Relaxed structures: F-43m AlSb(111)B on P63/mmc MoS2(0001)

4 cells of AlSb(111)B on 7 of MoS2(0001), with [1-10] along [5-4-10]; the film is strained by −3.7% and −3.7% in the plane and +2.1% along its normal. The learned potential PET-MAD placed the film on the substrate, for up to three pairs of terminations. DFT then relaxed up to 6 Å on each side of the interface, with the rest of the substrate held and the rest of the film rigid, and the same atoms of each slab alone.

The strained slab of F-43m AlSb(111)B alone (28 Al and 28 Sb atoms), relaxed in r2SCAN+rVV10:
56
Lattice="-1.5874 8.2483 0 -6.3495 -5.4989 0 0 0 36" pbc="T T F"
Al -4.795 4.568 6.484
Sb -1.621 0.877 7.29
Sb -4.749 -1.927 7.676
Sb -5.556 2.349 7.668
Sb -2.495 4.989 7.672
Al -6.384 -0.02 8.374
Al -5.771 -4.194 8.657
Al -2.358 -1.238 8.662
Al -3.085 2.575 8.656
Sb -6.38 -0.03 11.117
Sb -5.592 -4.158 11.289
Sb -2.411 -1.403 11.294
Sb -3.203 2.712 11.288
Al -4 0.425 12.219
Al -0.825 3.174 12.219
Al -4.794 4.549 12.219
Al -1.619 7.298 12.219
Sb -4 0.425 14.88
Sb -0.825 3.174 14.88
Sb -4.794 4.549 14.88
Sb -1.619 7.298 14.88
Al -4.794 -1.867 15.852
Al -1.619 0.883 15.852
Al -5.587 2.258 15.852
Al -2.413 5.007 15.852
Sb -4.794 -1.867 18.514
Sb -1.619 0.883 18.514
Sb -5.587 2.258 18.514
Sb -2.413 5.007 18.514
Al -5.587 -4.158 19.486
Al -2.413 -1.408 19.486
Al -6.381 -0.034 19.486
Al -3.206 2.716 19.486
Sb -5.587 -4.158 22.147
Sb -2.413 -1.408 22.147
Sb -6.381 -0.034 22.147
Sb -3.206 2.716 22.147
Al -4 0.425 23.12
Al -0.825 3.174 23.12
Al -4.794 4.549 23.12
Al -1.619 7.298 23.12
Sb -4.017 0.427 25.756
Sb -0.812 3.209 25.756
Sb -4.789 4.556 25.803
Sb -1.595 7.285 25.756
Al -1.61 0.893 26.636
Al -4.792 -1.854 26.804
Al -5.583 2.258 26.804
Al -2.403 5.016 26.807
Sb -1.62 0.882 29.334
Al -5.399 -4.129 29.435
Al -2.469 -1.593 29.421
Al -3.337 2.857 29.426
Sb -5.029 -1.592 29.483
Sb -5.711 1.898 29.48
Sb -2.045 5.069 29.485

The interface (28 Al, 28 Mo, 56 S and 28 Sb atoms), relaxed in r2SCAN+rVV10:
140
Lattice="-1.5874 8.2483 0 -6.3495 -5.4989 0 0 0 64" pbc="T T F"
S -6.351 -1.832 6.976
S -3.176 -1.832 6.976
S -4.763 0.918 6.976
S -1.589 0.918 6.976
S -6.351 3.667 6.976
S -3.176 3.667 6.976
S -1.589 6.417 6.976
Mo -6.352 -3.666 8.532
Mo -4.764 -0.916 8.532
Mo -1.59 -0.916 8.532
Mo -6.352 1.833 8.532
Mo -3.177 1.833 8.532
Mo -4.764 4.583 8.532
Mo -1.59 4.583 8.532
S -6.352 -1.831 10.088
S -3.177 -1.831 10.088
S -4.764 0.918 10.088
S -1.589 0.918 10.088
S -6.352 3.668 10.088
S -3.177 3.668 10.088
S -1.589 6.417 10.088
S -6.349 -3.666 13.137
S -4.762 -0.916 13.137
S -1.587 -0.916 13.137
S -6.349 1.833 13.137
S -3.175 1.833 13.137
S -4.762 4.582 13.137
S -1.587 4.582 13.137
Mo -6.349 -1.833 14.693
Mo -3.175 -1.833 14.693
Mo -4.762 0.916 14.693
Mo -1.587 0.916 14.693
Mo -6.349 3.666 14.693
Mo -3.175 3.666 14.693
Mo -1.587 6.415 14.693
S -6.349 -3.666 16.249
S -4.762 -0.916 16.249
S -1.587 -0.916 16.249
S -6.349 1.833 16.249
S -3.175 1.833 16.249
S -4.762 4.582 16.249
S -1.587 4.582 16.249
S -6.349 -1.833 19.338
S -3.175 -1.833 19.338
S -4.762 0.916 19.338
S -1.587 0.916 19.338
S -6.349 3.666 19.338
S -3.175 3.666 19.338
S -1.587 6.415 19.338
Mo -6.349 -3.666 20.894
Mo -4.762 -0.916 20.894
Mo -1.587 -0.916 20.894
Mo -6.349 1.833 20.894
Mo -3.175 1.833 20.894
Mo -4.762 4.582 20.894
Mo -1.587 4.582 20.894
S -6.349 -1.833 22.45
S -3.175 -1.833 22.45
S -4.762 0.916 22.45
S -1.587 0.916 22.45
S -6.349 3.666 22.45
S -3.175 3.666 22.45
S -1.587 6.415 22.45
S -6.331 -3.663 25.515
S -4.741 -0.906 25.509
S -1.572 -0.907 25.511
S -6.33 1.846 25.514
S -3.153 1.838 25.514
S -4.746 4.588 25.512
S -1.567 4.592 25.502
Mo -6.33 -1.825 27.059
Mo -3.157 -1.828 27.066
Mo -4.743 0.925 27.066
Mo -1.569 0.921 27.073
Mo -6.33 3.674 27.074
Mo -3.151 3.673 27.061
Mo -1.57 6.423 27.061
S -6.331 -3.653 28.627
S -4.746 -0.906 28.618
S -1.571 -0.917 28.62
S -6.332 1.839 28.628
S -3.155 1.843 28.629
S -4.735 4.588 28.623
S -1.565 4.59 28.6
Sb -4.388 -2.498 31.982
Sb -1.062 0.371 31.989
Sb -1.884 4.265 32.041
Al -6.649 -2.951 33.29
Al -3.091 -0.646 33.261
Al -4.122 4.515 33.311
Al -1.725 6.548 33.264
Sb -7.415 1.173 35.843
Sb -6.66 -2.946 35.917
Sb -3.498 -0.176 35.851
Sb -4.306 3.887 35.879
Al -5.86 -0.667 36.849
Al -3.479 6.213 36.822
Al -2.68 2.092 36.85
Al -6.684 3.466 36.856
Sb -5.864 -0.654 39.503
Sb -2.689 2.095 39.503
Sb -6.658 3.47 39.503
Sb -3.483 6.219 39.503
Al -4.277 -2.487 40.475
Al -1.102 0.262 40.475
Al -5.07 1.637 40.475
Al -1.896 4.386 40.475
Sb -4.277 -2.487 43.137
Sb -1.102 0.262 43.137
Sb -5.071 1.637 43.137
Sb -1.896 4.386 43.137
Al -6.658 -2.946 44.109
Al -3.483 -0.196 44.109
Al -7.452 1.179 44.109
Al -4.277 3.928 44.109
Sb -6.658 -2.946 46.77
Sb -3.483 -0.196 46.77
Sb -7.452 1.178 46.77
Sb -4.277 3.928 46.77
Al -5.864 -0.654 47.743
Al -2.689 2.095 47.743
Al -6.658 3.47 47.743
Al -3.483 6.219 47.743
Sb -5.864 -0.654 50.404
Sb -2.689 2.095 50.404
Sb -6.658 3.47 50.404
Sb -3.483 6.219 50.404
Al -1.117 0.229 50.966
Al -4.293 -2.465 51.441
Al -5.082 1.603 51.464
Al -1.865 4.393 51.479
Sb -1.055 0.236 53.417
Sb -4.362 -2.422 54.233
Sb -5.065 1.464 54.267
Sb -1.746 4.398 54.261
Al -4.254 3.894 54.428
Al -7.654 1.454 55.032
Al -3.031 -0.171 55.053
Al -0.411 2.134 55.072
Sb -0.977 0.209 57.006

The strained slab of F-43m AlSb(111)B alone (28 Al and 28 Sb atoms), relaxed in r2SCAN+rVV10:
56
Lattice="-1.5874 8.2483 0 -6.3495 -5.4989 0 0 0 38.4" pbc="T T F"
Sb -4.372 -2.523 6.722
Sb -1.061 0.363 6.72
Sb -1.831 4.293 6.725
Al -6.649 -2.946 8.014
Al -3.107 -0.634 7.982
Al -4.085 4.465 7.994
Al -1.657 6.562 7.982
Sb -6.649 -2.951 10.642
Sb -3.498 -0.175 10.579
Sb -7.406 1.179 10.577
Sb -4.281 3.886 10.585
Al -3.473 6.214 11.547
Al -5.859 -0.672 11.579
Al -2.666 2.09 11.579
Al -6.66 3.473 11.579
Sb -5.85 -0.668 14.232
Sb -2.675 2.082 14.232
Sb -6.644 3.456 14.232
Sb -3.469 6.206 14.232
Al -4.263 -2.501 15.204
Al -1.088 0.249 15.204
Al -5.056 1.624 15.204
Al -1.882 4.373 15.204
Sb -4.263 -2.501 17.866
Sb -1.088 0.249 17.866
Sb -5.056 1.624 17.866
Sb -1.882 4.373 17.866
Al -6.644 -2.959 18.838
Al -3.469 -0.209 18.838
Al -7.437 1.165 18.838
Al -4.263 3.915 18.838
Sb -6.644 -2.959 21.499
Sb -3.469 -0.209 21.499
Sb -7.438 1.165 21.499
Sb -4.263 3.915 21.499
Al -5.85 -0.668 22.472
Al -2.675 2.082 22.472
Al -6.644 3.457 22.472
Al -3.469 6.206 22.472
Sb -5.85 -0.668 25.133
Sb -2.675 2.082 25.133
Sb -6.644 3.456 25.133
Sb -3.469 6.206 25.133
Al -1.103 0.215 25.695
Al -4.279 -2.478 26.17
Al -5.068 1.59 26.193
Al -1.851 4.38 26.208
Sb -1.041 0.223 28.146
Sb -4.348 -2.435 28.962
Sb -5.051 1.451 28.996
Sb -1.732 4.385 28.99
Al -4.24 3.881 29.157
Al -6.747 -3.378 29.801
Al -3.017 -0.184 29.782
Al -7.64 1.441 29.761
Sb -0.963 0.196 31.734
